Relaxed structures: Fm-3m Ag(111) on Pnma SrCO3(100)

6 cells of Ag(111) on 1 of SrCO3(100), with [1-21] along [010]; the film is strained by +2.1% and −2.9% in the plane and +0.4% along its normal. The learned potential PET-MAD placed the film on the substrate, for up to three pairs of terminations. DFT then relaxed up to 6 Å on each side of the interface, with the rest of the substrate held and the rest of the film rigid, and the same atoms of each slab alone.

The interface (Ag30C14O42Sr14), relaxed in r2SCAN+rVV10:
100
Lattice="5.1074 0 0 0 8.4067 0 0 0 44.8" pbc="T T F"
O 1.284 0.847 6.75
C 1.281 2.13 6.753
O 0.17 2.785 6.791
O 2.39 2.788 6.818
Sr 3.832 0.879 7.592
Sr 1.275 4.828 7.764
O 3.829 4.999 8.55
C 3.829 6.287 8.515
O 2.715 6.925 8.462
O 4.944 6.925 8.467
O 0.165 1.539 9.669
O 2.392 1.537 9.678
C 1.279 2.176 9.685
O 1.28 3.463 9.788
Sr 1.278 7.726 10.507
Sr 3.831 3.511 10.655
O 2.716 5.749 11.52
O 4.945 5.747 11.523
C 3.831 6.395 11.519
O 3.831 7.677 11.45
C 1.277 2.027 12.599
O 0.158 2.678 12.601
O 2.395 2.678 12.601
O 1.277 0.739 12.662
Sr 1.277 4.907 13.512
Sr 3.831 0.703 13.593
O 3.831 4.942 14.444
C 3.831 6.231 14.506
O 2.712 6.881 14.505
O 4.949 6.881 14.505
O 0.158 1.526 15.558
O 2.395 1.526 15.558
C 1.277 2.176 15.556
O 1.277 3.465 15.619
Sr 1.277 7.703 16.469
Sr 3.831 3.5 16.55
O 3.831 7.668 17.401
O 2.712 5.729 17.462
O 4.949 5.729 17.462
C 3.831 6.379 17.463
C 1.277 2.027 18.514
O 0.158 2.678 18.515
O 2.395 2.678 18.515
O 1.277 0.739 18.576
Sr 1.277 4.907 19.426
Sr 3.831 0.703 19.508
O 3.831 4.942 20.358
C 3.831 6.231 20.421
O 2.712 6.881 20.419
O 4.949 6.881 20.419
O 0.16 1.532 21.488
O 2.39 1.532 21.487
C 1.276 2.179 21.488
O 1.277 3.462 21.551
Sr 1.277 7.71 22.381
Sr 3.829 3.504 22.481
O 2.712 5.736 23.313
O 4.942 5.732 23.318
C 3.828 6.378 23.324
O 3.831 7.666 23.278
O 1.276 0.743 24.53
C 1.279 2.029 24.479
O 0.166 2.676 24.481
O 2.396 2.669 24.482
Sr 1.268 4.939 25.318
Sr 3.839 0.666 25.365
O 3.78 4.953 26.101
C 3.814 6.233 26.161
O 2.718 6.916 26.168
O 4.944 6.859 26.193
Ag 0.2 0.686 28.639
Ag 2.769 2.038 28.596
Ag 0.232 3.439 28.606
Ag 2.772 4.808 28.68
Ag 0.264 6.261 28.692
Ag 2.748 7.676 28.653
Ag 1.862 0.644 30.997
Ag 4.408 2.054 31.001
Ag 1.863 3.442 31.002
Ag 4.435 4.851 30.991
Ag 1.893 6.25 30.998
Ag 4.428 7.656 30.986
Ag 3.504 0.647 33.357
Ag 0.95 2.048 33.357
Ag 3.504 3.449 33.357
Ag 0.95 4.851 33.357
Ag 3.504 6.252 33.357
Ag 0.95 7.653 33.357
Ag 0.045 0.646 35.708
Ag 2.599 2.047 35.708
Ag 0.045 3.448 35.708
Ag 2.599 4.849 35.708
Ag 0.045 6.25 35.708
Ag 2.599 7.651 35.708
Ag 1.695 0.646 38.081
Ag 4.248 2.047 38.081
Ag 1.695 3.448 38.081
Ag 4.248 4.849 38.081
Ag 1.695 6.251 38.081
Ag 4.248 7.652 38.081

The strained slab of Fm-3m Ag(111) alone (Ag30), relaxed in r2SCAN+rVV10:
30
Lattice="5.1074 0 0 0 8.4067 0 0 0 23.04" pbc="T T F"
Ag 0.215 0.643 6.811
Ag 2.769 2.045 6.811
Ag 0.215 3.445 6.811
Ag 2.769 4.847 6.811
Ag 0.214 6.247 6.811
Ag 2.769 7.649 6.811
Ag 1.869 0.644 9.16
Ag 4.423 2.044 9.161
Ag 1.869 3.446 9.16
Ag 4.423 4.846 9.16
Ag 1.869 6.248 9.16
Ag 4.423 7.649 9.161
Ag 3.506 0.643 11.521
Ag 0.953 2.045 11.521
Ag 3.506 3.446 11.521
Ag 0.953 4.847 11.521
Ag 3.506 6.248 11.521
Ag 0.953 7.649 11.521
Ag 0.047 0.642 13.872
Ag 2.601 2.043 13.872
Ag 0.047 3.444 13.872
Ag 2.601 4.845 13.872
Ag 0.047 6.246 13.872
Ag 2.601 7.648 13.872
Ag 1.697 0.642 16.245
Ag 4.251 2.043 16.245
Ag 1.697 3.445 16.245
Ag 4.251 4.846 16.245
Ag 1.697 6.247 16.245
Ag 4.251 7.648 16.245
